Relaxed point defects in In2SbP (I-42d)

Each is one defect in a periodic cell, named by the atoms that it adds and removes. Nearby atoms may have rearranged, and its site needn't be the most stable one. Unless it was free, the lattice is the bulk crystal's, which may come from another functional.

One P vacancy (In24P11Sb12, charge -3), relaxed in r2SCAN:
47
Lattice="3.1173 -9.3519 -6.1905 3.1173 9.3519 -6.1905 9.3519 -3.1173 6.1905" pbc="T T T"
Sb 6.22 0.011 -12.335
Sb 6.338 -3.019 -9.21
Sb 6.154 2.992 -9.126
In 4.662 -4.755 -7.721
In 7.594 -0.741 -7.613
In 4.895 0.703 -7.531
Sb 9.226 -2.962 -6.36
P 6.223 -6.175 -6.205
Sb 3.269 2.95 -6.238
P 6.247 6.19 -6.184
Sb 9.267 3.04 -6.109
Sb 3.19 -3.032 -6.026
In 7.36 1.055 -4.862
In 5.061 -1.035 -4.811
In 7.572 -4.547 -4.692
In 11.093 -1.618 -4.691
In 4.88 -7.705 -4.617
In 13.813 -4.763 -4.625
In 4.867 4.624 -4.601
P 6.294 -9.306 -3.175
P 12.452 -3.173 -3.151
P 6.171 -3.008 -3.169
P 6.288 2.993 -3.176
Sb 9.32 -6.159 -3.119
Sb 9.398 -0.017 -3.113
P 12.477 3.086 -3.068
Sb 3.043 0.005 -3.049
In 7.776 -7.941 -1.557
In 4.719 -4.488 -1.596
In 7.827 -1.805 -1.596
In 4.644 1.802 -1.576
In 7.721 4.443 -1.593
In 10.919 -10.695 -1.541
In 10.957 -4.502 -1.517
In 1.543 -1.777 -1.49
In 10.965 1.668 -1.517
Sb 6.246 -0.005 -0.054
P 9.349 -9.337 -0.009
P 9.369 -3.121 0.015
P 9.343 3.084 -0.033
In 8 -4.725 1.526
In 4.488 -1.561 1.51
In 7.949 1.581 1.544
In 10.753 -7.844 1.597
In 10.712 -1.502 1.566
Sb 6.246 -3.129 3.093
P 9.339 0.07 3.111

One P vacancy (In24P11Sb12, charge +1), relaxed in r2SCAN:
47
Lattice="3.1173 -9.3519 -6.1905 3.1173 9.3519 -6.1905 9.3519 -3.1173 6.1905" pbc="T T T"
Sb 6.216 -3.125 -9.311
Sb 6.255 3.084 -9.281
In 7.681 -1.266 -7.764
In 4.673 -4.873 -7.729
In 4.894 1.164 -7.665
P 6.246 -6.201 -6.182
Sb 9.318 -3.048 -6.207
Sb 3.182 3.025 -6.24
Sb 9.251 3.078 -6.205
Sb 3.192 -3.068 -6.148
In 4.914 -7.778 -4.662
In 13.815 -4.674 -4.669
In 4.976 -1.393 -4.658
In 4.883 4.661 -4.686
In 7.609 -4.646 -4.634
In 11.163 -1.553 -4.64
In 7.484 1.446 -4.646
P 6.221 -9.331 -3.086
Sb 9.352 -6.222 -3.08
P 6.25 -3.072 -3.118
P 12.515 -3.131 -3.059
Sb 9.336 -0.059 -3.089
Sb 3.111 0.044 -3.088
P 6.183 3.102 -3.109
P 12.454 3.107 -3.111
In 10.921 -10.694 -1.561
In 4.653 -4.43 -1.597
In 1.543 -1.772 -1.57
In 10.906 1.747 -1.574
In 7.784 4.458 -1.591
In 7.78 -7.983 -1.534
In 10.927 -4.478 -1.533
In 7.78 -1.789 -1.499
In 4.665 1.778 -1.511
P 9.373 -9.334 -0.013
P 9.343 -3.154 0.013
P 3.103 -3.104 -0.023
Sb 0.016 0.018 -0.021
Sb 6.219 0.001 0.025
P 9.334 3.105 -0.012
In 7.95 -4.707 1.54
In 10.691 -1.551 1.541
In 10.713 -7.794 1.568
In 4.439 -1.569 1.559
In 7.989 1.566 1.559
Sb 6.225 -3.11 3.089
P 9.358 0.019 3.089

One P vacancy (In24P11Sb12, charge -1), relaxed in r2SCAN:
47
Lattice="3.1173 -9.3519 -6.1905 3.1173 9.3519 -6.1905 9.3519 -3.1173 6.1905" pbc="T T T"
Sb 6.237 -3.177 -9.412
In 7.404 -1.044 -7.921
In 5.047 0.968 -7.89
In 4.673 -4.783 -7.714
Sb 9.187 -2.886 -6.331
Sb 3.293 2.851 -6.307
P 6.256 -6.137 -6.178
Sb 15.568 -3.094 -6.171
P 6.223 6.2 -6.201
Sb 3.348 -2.883 -6.071
Sb 9.122 2.904 -6.077
In 4.915 -7.716 -4.681
In 13.767 -4.734 -4.694
In 11.126 -1.52 -4.729
In 4.885 4.563 -4.711
In 7.631 -4.553 -4.642
In 5.234 -1.143 -4.481
In 7.246 1.125 -4.494
P 6.209 -9.33 -3.154
P 12.456 -3.125 -3.185
Sb 3.12 -6.212 -3.131
Sb 9.345 -6.179 -3.068
P 6.217 3.088 -3.075
P 12.467 3.087 -3.077
Sb 9.33 6.247 -3.097
P 6.256 -3.099 -3.022
Sb 9.399 -0.072 -3.039
Sb 3.085 0.023 -3.007
In 10.931 -10.681 -1.574
In 7.721 -7.962 -1.557
In 7.722 4.514 -1.551
In 4.695 -4.514 -1.526
In 10.979 -4.452 -1.518
In 1.529 -1.766 -1.512
In 7.857 -1.834 -1.471
In 10.979 1.658 -1.523
In 4.642 1.817 -1.5
P 9.393 -9.267 -0.053
P 9.316 3.072 -0.059
Sb 6.234 -0.007 -0.009
P 9.348 -3.213 0.088
In 10.793 -7.695 1.508
In 4.442 -1.566 1.526
In 7.891 -4.797 1.566
In 10.729 -1.562 1.565
In 7.963 1.57 1.563
P 9.378 0.05 3.095

One P vacancy (In24P11Sb12, charge +2, atomic moments summing to 0.4 μB), relaxed in r2SCAN:
47
Lattice="3.1173 -9.3519 -6.1905 3.1173 9.3519 -6.1905 9.3519 -3.1173 6.1905" pbc="T T T"
Sb 6.159 -3.145 -9.366
In 7.804 -1.4 -7.951
In 4.719 1.278 -7.844
In 4.692 -4.915 -7.747
P 6.256 -6.222 -6.204
Sb 9.274 -3.028 -6.182
Sb 3.177 3.037 -6.217
In 4.905 -7.783 -4.696
In 13.789 -4.659 -4.709
In 11.135 -1.536 -4.688
In 4.88 4.69 -4.696
In 7.592 -4.683 -4.645
In 4.623 -1.78 -4.379
In 7.865 1.843 -4.314
P 6.256 -9.323 -3.151
Sb 3.148 -6.251 -3.129
Sb 9.357 -6.226 -3.103
P 6.263 -3.158 -3.051
P 12.434 -3.143 -3.143
P 12.465 3.1 -3.111
Sb 9.381 -0.078 -3.033
Sb 3.087 0.086 -3.049
P 6.186 3.21 -3.038
In 10.923 -10.7 -1.58
In 7.818 -8.025 -1.575
In 10.889 -4.454 -1.56
In 1.527 -1.777 -1.556
In 4.634 -4.476 -1.544
In 7.758 -1.781 -1.471
In 4.72 1.774 -1.492
In 10.945 1.758 -1.532
In 7.783 4.544 -1.51
Sb 12.448 -6.265 -0.053
Sb 6.255 -6.234 -0.063
P 9.37 -9.356 -0.031
P 3.106 -3.105 -0.025
P 9.353 -3.133 0.01
Sb 6.247 0.01 0.045
P 9.337 3.111 -0.034
In 4.468 -1.583 1.535
In 10.679 -1.541 1.525
In 10.681 -7.819 1.556
In 7.998 -4.681 1.554
In 8.023 1.584 1.56
Sb 6.234 -3.113 3.084
P 9.36 0.009 3.08
Sb 9.355 -3.102 6.166

One P vacancy (In24P11Sb12, charge -2, atomic moments summing to 0.5 μB), relaxed in r2SCAN:
47
Lattice="3.1173 -9.3519 -6.1905 3.1173 9.3519 -6.1905 9.3519 -3.1173 6.1905" pbc="T T T"
Sb 6.269 -3.134 -9.345
Sb 6.205 3.099 -9.25
In 7.455 -0.965 -7.825
In 5.03 0.89 -7.765
In 4.656 -4.776 -7.714
Sb 9.195 -2.913 -6.323
Sb 3.299 2.879 -6.273
P 6.235 -6.155 -6.189
Sb 15.572 -3.102 -6.165
P 6.239 6.194 -6.189
Sb 3.267 -2.951 -6.052
Sb 9.203 2.968 -6.082
In 4.896 -7.712 -4.653
In 13.784 -4.741 -4.667
In 7.596 -4.556 -4.654
In 11.11 -1.556 -4.695
In 7.276 1.135 -4.669
In 4.893 4.581 -4.665
In 5.189 -1.117 -4.646
P 6.237 -9.323 -3.156
P 12.462 -3.142 -3.16
Sb 9.332 -6.17 -3.084
P 6.215 -3.065 -3.077
Sb 9.383 -0.032 -3.076
P 6.251 3.055 -3.097
P 12.47 3.087 -3.065
Sb 9.347 6.23 -3.093
Sb 3.082 0.003 -3.035
In 10.926 -10.689 -1.562
In 7.743 -7.959 -1.553
In 7.722 4.493 -1.556
In 4.719 -4.505 -1.543
In 10.967 -4.467 -1.514
In 1.545 -1.773 -1.506
In 7.841 -1.813 -1.528
In 10.973 1.655 -1.519
In 4.635 1.809 -1.531
P 9.368 -9.309 -0.034
Sb 6.232 -0.004 -0.024
P 9.325 3.078 -0.042
P 9.36 -3.157 0.054
In 10.758 -7.752 1.532
In 7.95 -4.761 1.543
In 4.462 -1.567 1.528
In 10.73 -1.541 1.572
In 7.95 1.577 1.557
P 9.358 0.057 3.098

One P vacancy (In24P11Sb12, charge -4, atomic moments summing to 0.5 μB), relaxed in r2SCAN:
47
Lattice="3.1173 -9.3519 -6.1905 3.1173 9.3519 -6.1905 9.3519 -3.1173 6.1905" pbc="T T T"
Sb 6.238 -0.005 -12.344
Sb 6.312 -3.014 -9.185
Sb 6.157 3.027 -9.14
In 4.641 -4.771 -7.714
In 7.525 -0.806 -7.498
In 4.927 0.827 -7.451
Sb 9.236 -3.014 -6.337
Sb 3.225 3.043 -6.255
P 6.203 -6.203 -6.197
P 12.453 -0.016 -6.196
P 6.262 6.198 -6.182
Sb 9.306 3.023 -6.069
Sb 3.161 -3.042 -6.039
In 5.221 -1.168 -4.923
In 7.217 1.157 -4.944
In 7.583 -4.599 -4.674
In 11.056 -1.624 -4.669
In 4.873 -7.731 -4.586
In 13.809 -4.731 -4.598
In 4.844 4.666 -4.59
Sb 9.326 0.047 -3.183
P 6.253 -9.353 -3.128
Sb 9.336 -6.196 -3.099
P 6.189 -3.078 -3.133
P 12.479 -3.112 -3.124
Sb 3.133 -0.048 -3.145
P 6.261 3.043 -3.148
P 12.478 3.103 -3.071
In 7.846 -1.792 -1.631
In 4.624 1.792 -1.596
In 7.719 4.455 -1.562
In 10.915 -10.715 -1.54
In 7.761 -7.974 -1.55
In 4.752 -4.528 -1.549
In 10.976 -4.482 -1.542
In 1.59 -1.76 -1.529
In 10.912 1.699 -1.545
Sb 6.252 -0.005 -0.072
P 9.397 -3.089 -0.009
P 9.34 3.107 -0.011
In 8.038 -4.704 1.496
In 4.49 -1.541 1.52
In 7.959 1.565 1.537
In 10.731 -7.839 1.577
In 10.758 -1.504 1.562
Sb 6.249 -3.141 3.08
P 9.342 0.039 3.106

One Sb vacancy (In24P12Sb11, charge +3), relaxed in r2SCAN:
47
Lattice="3.1173 -9.3519 -6.1905 3.1173 9.3519 -6.1905 9.3519 -3.1173 6.1905" pbc="T T T"
Sb 6.299 -3.105 -9.293
P 9.38 -0.026 -9.28
Sb 6.176 3.098 -9.276
In 4.658 -4.835 -7.72
In 7.775 -1.299 -7.708
In 4.67 1.303 -7.698
P 6.261 -6.194 -6.233
Sb 9.337 -3.096 -6.217
P 6.229 0.005 -6.16
P 12.449 -0.002 -6.169
Sb 9.351 3.111 -6.153
P 6.26 6.192 -6.152
In 11.076 -1.575 -4.654
In 4.877 4.614 -4.658
In 7.602 -4.626 -4.641
In 4.88 -1.551 -4.623
In 7.585 1.55 -4.613
In 5.17 -7.5 -4.383
In 13.545 -4.969 -4.387
Sb 9.351 -6.227 -3.113
P 6.219 -3.115 -3.099
P 12.458 -3.098 -3.107
Sb 9.361 -0.003 -3.1
Sb 3.098 0.07 -3.088
P 6.235 3.112 -3.095
P 12.467 3.092 -3.109
Sb 9.36 6.167 -3.105
In 10.628 -10.431 -1.835
In 1.858 -2.042 -1.807
In 4.718 -4.502 -1.55
In 10.889 -4.461 -1.552
In 7.796 -1.775 -1.579
In 10.939 1.721 -1.55
In 7.788 -7.96 -1.529
In 4.715 1.771 -1.529
In 7.741 4.473 -1.531
P 9.345 3.095 -0.065
Sb 12.469 -6.194 -0.004
P 9.344 -3.111 -0.03
Sb 6.247 -0.016 -0.03
Sb 12.466 -0.029 -0.002
In 10.725 -7.781 1.493
In 8.051 -4.67 1.512
In 10.659 -1.564 1.513
In 4.508 -1.546 1.524
In 7.973 1.557 1.513
P 9.377 0.028 3.079

One Sb vacancy (In24P12Sb11, charge -3), relaxed in r2SCAN:
47
Lattice="3.1173 -9.3519 -6.1905 3.1173 9.3519 -6.1905 9.3519 -3.1173 6.1905" pbc="T T T"
Sb 6.14 -2.963 -9.499
In 4.707 -4.807 -7.867
In 7.767 -1.354 -7.832
In 4.661 1.349 -7.829
P 6.237 -6.173 -6.287
Sb 9.363 -3.106 -6.257
P 6.189 -0.025 -6.209
Sb 3.12 3.089 -6.197
P 6.274 6.21 -6.129
In 4.577 -8.048 -5.321
In 14.109 -4.35 -5.347
In 7.587 -4.672 -4.693
In 11.136 -1.547 -4.651
In 7.582 1.535 -4.691
In 4.806 -1.537 -4.592
In 4.873 4.689 -4.616
P 12.585 -3.177 -3.279
P 6.111 -9.288 -3.242
Sb 3.189 -6.344 -3.235
Sb 9.357 -6.233 -3.115
P 6.228 -3.126 -3.1
Sb 9.327 -0.03 -3.097
P 6.239 3.085 -3.12
Sb 2.994 -0.092 -2.919
In 7.734 -8.033 -1.607
In 4.624 -4.514 -1.58
In 10.982 -4.434 -1.626
In 4.656 1.757 -1.579
In 10.913 1.769 -1.582
In 7.835 4.433 -1.591
In 7.766 -1.777 -1.499
In 11.222 -10.928 -0.871
In 1.253 -1.494 -0.852
P 9.337 -9.285 0.036
Sb 6.265 -6.207 0.025
Sb 12.462 -6.239 -0.017
P 9.386 -3.134 -0.005
P 9.353 3.071 -0.01
Sb 6.203 -0.01 0.051
In 8.044 -4.667 1.641
In 10.723 -1.578 1.621
In 8.05 1.494 1.605
In 10.675 -7.749 1.651
In 4.496 -1.626 1.685
P 9.316 -0.117 3.226
P 9.447 -6.114 3.271
Sb 6.405 -3.041 3.291

One Sb vacancy (In24P12Sb11, charge +1), relaxed in r2SCAN:
47
Lattice="3.1173 -9.3519 -6.1905 3.1173 9.3519 -6.1905 9.3519 -3.1173 6.1905" pbc="T T T"
Sb 6.299 -3.117 -9.268
In 4.739 1.369 -7.753
In 4.68 -4.876 -7.711
In 7.827 -1.309 -7.719
P 6.172 -6.331 -6.225
Sb 9.292 -3.144 -6.161
P 6.248 0.01 -6.174
Sb 3.157 3.119 -6.214
P 12.447 0.089 -6.113
In 4.733 -8.295 -5.142
In 11.076 -1.564 -4.662
In 4.922 4.671 -4.678
In 7.508 -4.773 -4.644
In 4.891 -1.566 -4.641
In 7.624 1.562 -4.638
In 13.576 -4.947 -4.385
Sb 3.197 -6.432 -3.302
P 6.2 -9.387 -3.173
Sb 9.361 -6.245 -3.113
P 6.237 -3.135 -3.119
P 12.464 -3.084 -3.094
Sb 3.134 0.035 -3.096
Sb 9.387 0.025 -3.071
P 6.283 3.15 -3.117
Sb 9.429 6.195 -3.036
In 10.683 -10.404 -1.721
In 4.642 -4.537 -1.656
In 7.724 -7.978 -1.6
In 7.785 -1.766 -1.559
In 4.689 1.83 -1.609
In 11.009 1.806 -1.573
In 10.894 -4.463 -1.545
In 7.761 4.503 -1.51
In 1.6 -1.357 -1.154
Sb 6.25 -6.191 0.018
Sb 12.467 -6.214 0.001
P 3.144 -3.118 -0.013
P 9.352 -3.107 -0.013
Sb 6.198 -0.003 -0.045
P 9.355 3.094 -0.047
In 10.734 -1.57 1.517
In 7.966 1.529 1.502
In 8.107 -4.701 1.589
In 4.524 -1.61 1.581
In 10.763 -7.717 1.685
P 9.389 0.016 3.072
P 9.505 -6.047 3.297

One Sb vacancy (In24P12Sb11, charge -1), relaxed in r2SCAN:
47
Lattice="3.1173 -9.3519 -6.1905 3.1173 9.3519 -6.1905 9.3519 -3.1173 6.1905" pbc="T T T"
Sb 6.112 -2.899 -9.535
In 4.665 -4.808 -7.88
In 7.761 -1.384 -7.805
In 4.665 1.354 -7.792
P 6.2 -6.205 -6.302
Sb 9.338 -3.122 -6.218
P 6.223 -0.007 -6.216
P 12.465 0.049 -6.068
In 4.865 -8.251 -5.196
In 13.85 -4.181 -5.156
In 7.572 -4.725 -4.684
In 4.891 -1.586 -4.666
In 7.572 1.559 -4.666
In 11.037 -1.507 -4.585
In 4.833 4.733 -4.633
Sb 3.216 -6.452 -3.304
P 12.456 -3.103 -3.156
P 6.212 -9.372 -3.149
Sb 9.35 -6.255 -3.093
P 6.244 -3.145 -3.116
Sb 3.155 0.025 -3.113
P 6.224 3.146 -3.14
Sb 9.306 0.055 -3.032
Sb 9.398 6.185 -3.031
In 4.665 -4.583 -1.651
In 7.789 -8.046 -1.563
In 10.921 -4.453 -1.575
In 4.691 1.817 -1.591
In 7.752 -1.768 -1.511
In 10.942 1.836 -1.522
In 7.788 4.404 -1.534
In 10.864 -11.043 -1.103
In 1.669 -1.351 -1.133
Sb 6.279 -6.238 0.028
Sb 12.456 -6.236 -0.016
P 3.158 -3.156 -0.002
P 9.352 -3.123 -0.001
Sb 6.206 0.015 0.028
Sb 12.467 -0.005 -0.001
P 9.355 3.108 0.053
In 8.083 -4.7 1.619
In 4.506 -1.623 1.609
In 10.677 -1.555 1.585
In 8.027 1.47 1.649
In 10.749 -7.736 1.702
P 9.497 -6.047 3.334
P 9.276 -0.195 3.292

One Sb vacancy (In24P12Sb11, charge -2, atomic moments summing to 0.5 μB), relaxed in r2SCAN:
47
Lattice="3.1173 -9.3519 -6.1905 3.1173 9.3519 -6.1905 9.3519 -3.1173 6.1905" pbc="T T T"
Sb 6.141 -2.931 -9.512
In 4.689 -4.805 -7.876
In 7.772 -1.351 -7.817
In 4.658 1.352 -7.808
P 6.229 -6.175 -6.301
Sb 9.357 -3.108 -6.245
P 6.201 -0.012 -6.21
P 6.274 6.207 -6.151
P 12.469 0.052 -6.113
In 4.685 -8.118 -5.27
In 13.986 -4.29 -5.241
In 7.582 -4.689 -4.696
In 7.579 1.551 -4.685
In 4.843 -1.556 -4.625
In 11.093 -1.529 -4.62
In 4.858 4.706 -4.625
Sb 3.195 -6.387 -3.259
P 6.153 -9.311 -3.208
P 12.525 -3.147 -3.222
Sb 9.358 -6.24 -3.112
P 6.238 -3.133 -3.111
Sb 9.315 0.007 -3.071
P 6.234 3.111 -3.128
Sb 3.06 -0.051 -2.995
In 7.77 -8.041 -1.597
In 4.643 -4.536 -1.619
In 10.956 -4.446 -1.598
In 4.672 1.782 -1.587
In 10.917 1.795 -1.554
In 7.818 4.422 -1.569
In 7.764 -1.778 -1.506
In 11.086 -11.015 -0.956
In 1.414 -1.43 -0.985
Sb 6.274 -6.222 0.018
Sb 12.461 -6.239 -0.016
P 9.373 -3.129 -0.002
Sb 6.204 -0.005 0.036
Sb 12.468 -0.016 -0.002
P 9.345 3.078 0.021
In 8.055 -4.681 1.627
In 10.707 -1.571 1.608
In 8.035 1.471 1.625
In 10.707 -7.742 1.673
In 4.498 -1.615 1.652
Sb 6.355 -3.087 3.238
P 9.455 -6.092 3.295
P 9.304 -0.156 3.26

One Sb vacancy (In24P12Sb11, charge -4, atomic moments summing to 0.5 μB), relaxed in r2SCAN:
47
Lattice="3.1173 -9.3519 -6.1905 3.1173 9.3519 -6.1905 9.3519 -3.1173 6.1905" pbc="T T T"
Sb 6.148 -2.977 -9.487
In 4.719 -4.818 -7.862
In 7.784 -1.37 -7.827
In 4.67 1.364 -7.841
P 6.206 -6.215 -6.267
Sb 9.35 -3.125 -6.226
P 6.2 -0.022 -6.22
P 12.485 0.013 -6.16
Sb 3.127 3.094 -6.206
P 6.267 6.231 -6.146
In 4.543 -8.151 -5.291
In 14.148 -4.264 -5.29
In 7.564 -4.708 -4.678
In 7.585 1.541 -4.696
In 11.139 -1.56 -4.641
In 4.807 -1.527 -4.602
In 4.881 4.701 -4.626
Sb 3.209 -6.346 -3.257
P 6.136 -9.291 -3.201
P 12.547 -3.181 -3.221
Sb 9.358 -6.244 -3.101
P 6.219 -3.127 -3.1
Sb 9.323 -0.027 -3.093
P 6.245 3.095 -3.122
Sb 2.994 -0.088 -2.935
In 7.773 -8.084 -1.581
In 4.609 -4.517 -1.575
In 10.952 -4.422 -1.587
In 4.649 1.764 -1.583
In 10.913 1.784 -1.582
In 7.843 4.455 -1.593
In 7.749 -1.77 -1.496
In 11.318 -10.939 -0.921
In 1.203 -1.483 -0.894
Sb 6.27 -6.226 -0.003
Sb 12.458 -6.248 -0.012
P 9.348 -3.127 0.019
P 9.383 3.13 -0.016
Sb 6.2 0.01 0.056
In 10.662 -7.775 1.642
In 8 -4.679 1.641
In 10.718 -1.562 1.614
In 8.076 1.546 1.561
In 4.491 -1.626 1.689
P 9.432 -6.135 3.225
P 9.316 -0.062 3.17
Sb 6.407 -3.02 3.292

One In vacancy (In23P12Sb12, charge -3), relaxed in r2SCAN:
47
Lattice="3.1173 -9.3519 -6.1905 3.1173 9.3519 -6.1905 9.3519 -3.1173 6.1905" pbc="T T T"
Sb 6.207 -3.072 -9.295
In 4.778 1.445 -7.866
In 7.888 -1.328 -7.784
In 4.751 -4.912 -7.71
Sb 9.325 -3.153 -6.151
P 6.241 -0.004 -6.235
Sb 3.139 3.096 -6.209
P 6.086 -6.373 -6.127
Sb 3.366 -9.094 -5.86
In 13.892 -4.578 -4.763
In 7.478 -4.777 -4.714
In 11.139 -1.569 -4.663
In 4.869 -1.548 -4.67
In 7.595 1.567 -4.688
In 4.874 4.714 -4.639
Sb 3.352 -6.444 -3.406
P 6.112 -9.24 -3.182
Sb 9.3 -6.258 -3.086
P 6.204 -3.147 -3.119
P 12.485 -3.124 -3.104
Sb 3.115 -0.018 -3.051
Sb 9.343 -0.015 -3.101
P 6.241 3.116 -3.118
In 4.53 -4.548 -1.66
In 7.747 -8.137 -1.585
In 10.91 -4.482 -1.569
In 7.795 4.483 -1.556
In 7.737 -1.777 -1.544
In 10.912 1.769 -1.545
In 4.611 1.865 -1.513
In 11.016 -10.788 -1.414
In 1.443 -1.659 -1.381
Sb 6.239 -6.233 -0.08
P 9.387 -9.337 0.019
Sb 12.445 -6.265 -0.001
P 3.129 -3.105 -0.002
P 9.344 -3.12 -0.009
Sb 6.181 0.009 0.004
P 9.349 3.117 0.005
In 7.973 -4.696 1.542
In 10.71 -1.564 1.57
In 4.398 -1.511 1.649
In 7.985 1.549 1.565
In 10.759 -7.854 1.69
P 9.355 -6.196 3.13
Sb 6.27 -3.089 3.115
P 9.351 -0.001 3.118

One In vacancy (In23P12Sb12, charge -2, atomic moments summing to 0.5 μB), relaxed in r2SCAN:
47
Lattice="3.1173 -9.3519 -6.1905 3.1173 9.3519 -6.1905 9.3519 -3.1173 6.1905" pbc="T T T"
Sb 6.212 -3.069 -9.3
In 7.885 -1.334 -7.777
In 4.738 1.365 -7.827
In 4.764 -4.92 -7.721
Sb 9.331 -3.154 -6.156
P 6.237 -0.024 -6.211
Sb 3.155 3.111 -6.22
P 6.061 -6.376 -6.101
Sb 3.348 -9.04 -5.835
In 13.891 -4.578 -4.758
In 7.487 -4.779 -4.728
In 4.859 -1.563 -4.657
In 11.132 -1.571 -4.663
In 7.576 1.561 -4.667
In 4.881 4.712 -4.631
Sb 3.265 -6.469 -3.365
P 6.114 -9.241 -3.164
Sb 9.299 -6.258 -3.094
P 6.221 -3.147 -3.126
P 12.464 -3.141 -3.108
Sb 3.116 0.007 -3.054
Sb 9.34 -0.017 -3.101
P 6.23 3.117 -3.102
In 4.611 -4.56 -1.655
In 7.75 -8.12 -1.589
In 10.891 -4.484 -1.573
In 10.911 1.766 -1.553
In 7.797 4.482 -1.556
In 7.737 -1.773 -1.54
In 4.601 1.874 -1.496
In 11.015 -10.768 -1.438
In 1.487 -1.64 -1.389
P 9.372 -9.346 0.006
Sb 6.246 -6.252 -0.043
Sb 12.459 -6.257 -0.027
P 3.132 -3.123 -0.015
P 9.342 -3.117 -0.01
Sb 6.182 0.022 0.002
P 9.359 3.123 0.001
In 7.99 -4.689 1.545
In 10.743 -7.829 1.605
In 10.715 -1.56 1.552
In 4.404 -1.506 1.624
In 7.992 1.557 1.561
P 9.382 -6.197 3.145
Sb 6.272 -3.091 3.116
P 9.363 0.007 3.104

One interstitial P atom (In24P13Sb12, charge +1), loosely relaxed in r2SCAN:
49
Lattice="3.1173 -9.3519 -6.1905 3.1173 9.3519 -6.1905 9.3519 -3.1173 6.1905" pbc="T T T"
Sb 6.144 -3.059 -9.277
In 4.569 1.296 -8.649
In 7.611 -1.185 -7.774
In 4.682 -4.884 -7.691
Sb 9.165 -3.095 -6.354
P 4.137 0.726 -6.266
P 6.284 -6.223 -6.199
Sb 3.187 -3.062 -6.172
Sb 9.395 3.058 -6.084
P 6.245 6.236 -6.118
P 6.204 0.057 -5.883
Sb 3.232 3.114 -5.93
In 10.929 -1.538 -4.903
In 13.801 -4.798 -4.83
In 4.945 -7.796 -4.714
In 7.634 -4.698 -4.608
In 4.973 4.782 -4.454
In 4.937 -1.704 -4.399
In 7.669 1.597 -4.421
P 12.213 -3.276 -3.528
Sb 3.213 -6.124 -3.232
P 6.208 -9.311 -3.081
Sb 9.431 -6.193 -3.067
P 12.514 3.092 -3.064
Sb 9.366 6.232 -3.053
Sb 9.373 -0.143 -3.045
Sb 3.136 -0.032 -3.007
P 6.256 3.138 -2.984
P 6.281 -3.275 -2.942
In 7.805 -7.95 -1.588
In 11.02 1.596 -1.615
In 10.895 -10.686 -1.518
In 11.004 -4.383 -1.515
In 1.57 -1.782 -1.481
In 4.708 1.737 -1.494
In 7.833 4.47 -1.486
In 4.679 -4.551 -1.368
In 7.789 -1.835 -1.432
P 9.392 2.944 -0.102
Sb 12.466 -12.458 0
P 9.331 -9.313 -0.032
P 9.411 -3.123 0.076
Sb 6.249 -0.024 0.067
In 10.693 -7.718 1.468
In 8.037 -4.68 1.608
In 4.467 -1.553 1.62
In 8.021 1.552 1.575
In 10.674 -1.568 1.7
P 9.334 0.024 3.164

One interstitial P atom (In24P13Sb12, charge +3), loosely relaxed in r2SCAN:
49
Lattice="3.1173 -9.3519 -6.1905 3.1173 9.3519 -6.1905 9.3519 -3.1173 6.1905" pbc="T T T"
Sb 6.23 -3.146 -9.272
P 9.344 -0.022 -9.287
In 4.788 1.276 -7.81
In 7.872 -1.315 -7.662
In 4.68 -4.875 -7.563
P 6.226 -0.031 -6.168
Sb 9.324 3.105 -6.186
Sb 3.137 3.15 -6.177
P 6.256 -6.269 -6.146
Sb 9.36 -3.167 -6.137
In 11.125 -1.525 -4.663
In 4.883 -7.794 -4.603
In 7.534 -4.678 -4.603
In 13.872 -4.503 -4.626
In 4.874 -1.567 -4.613
In 7.576 1.56 -4.641
In 4.976 4.683 -4.616
Sb 3.118 -6.205 -3.094
P 6.219 -3.113 -3.09
P 12.45 -3.07 -3.081
Sb 3.136 -0.004 -3.068
Sb 9.322 -0.027 -3.127
P 6.262 3.102 -3.069
Sb 9.267 -6.194 -3.014
In 10.952 1.74 -1.721
In 10.943 -4.483 -1.563
In 7.806 -1.801 -1.567
In 4.666 1.796 -1.551
In 7.802 4.536 -1.593
In 10.887 -10.693 -1.54
In 7.737 -8.021 -1.518
In 4.691 -4.464 -1.538
In 1.582 -1.8 -1.55
P 9.345 -3.167 -0.059
Sb 6.164 -0.077 -0.084
Sb 0.068 0.042 -0.062
P 9.35 -9.331 -0.02
Sb 12.442 -6.21 0.045
P 3.125 -3.13 -0.005
P 9.508 2.959 0.185
In 10.69 -7.81 1.544
In 8.018 -4.713 1.49
In 10.725 -1.72 1.497
In 7.674 1.561 1.536
P 10.772 1.56 1.523
In 4.435 -1.577 1.552
P 9.498 0.151 2.901
Sb 6.301 -3.105 3.033
P 9.388 -6.207 3.053

One interstitial P atom (In24P13Sb12, charge -1), loosely relaxed in r2SCAN:
49
Lattice="3.1173 -9.3519 -6.1905 3.1173 9.3519 -6.1905 9.3519 -3.1173 6.1905" pbc="T T T"
Sb 6.189 -3.227 -9.474
In 7.744 -1.289 -8.24
In 4.48 1.313 -8.026
In 4.647 -4.816 -7.744
P 6.67 0.634 -7.051
Sb 9.141 -2.895 -6.275
P 6.196 -6.157 -6.202
Sb 15.548 -3.115 -6.169
P 6.254 6.182 -6.2
Sb 3.214 2.997 -6.148
Sb 9.235 2.893 -6.034
P 6.837 -0.579 -5.256
In 11.025 -1.459 -4.777
In 4.886 -7.755 -4.69
In 13.748 -4.69 -4.673
In 7.529 -4.567 -4.653
In 4.979 4.569 -4.67
In 4.758 -1.59 -4.363
In 7.688 1.453 -4.061
P 6.391 -9.341 -3.348
P 12.262 -3.153 -3.287
Sb 3.046 -6.202 -3.224
Sb 9.265 -6.2 -3.127
P 12.492 3.095 -3.077
Sb 9.354 6.208 -3.092
Sb 2.994 0.064 -2.978
P 6.153 -3.251 -2.931
P 6.248 3.2 -2.937
Sb 9.621 -0.079 -2.799
In 10.906 -10.703 -1.585
In 7.718 -8.008 -1.583
In 10.823 -4.435 -1.584
In 7.807 -1.847 -1.552
In 4.632 -4.688 -1.456
In 1.523 -1.797 -1.478
In 4.629 1.828 -1.514
In 11.08 1.787 -1.367
In 7.725 4.625 -1.385
P 9.359 -9.304 -0.08
Sb 6.29 0.029 -0.107
Sb 12.485 -6.096 -0.041
P 9.325 3.115 -0.034
P 9.301 -3.177 0.063
In 10.719 -7.706 1.447
In 4.609 -1.602 1.411
In 7.959 1.597 1.542
In 7.928 -4.791 1.553
In 10.639 -1.553 1.556
P 9.325 0.047 3.086
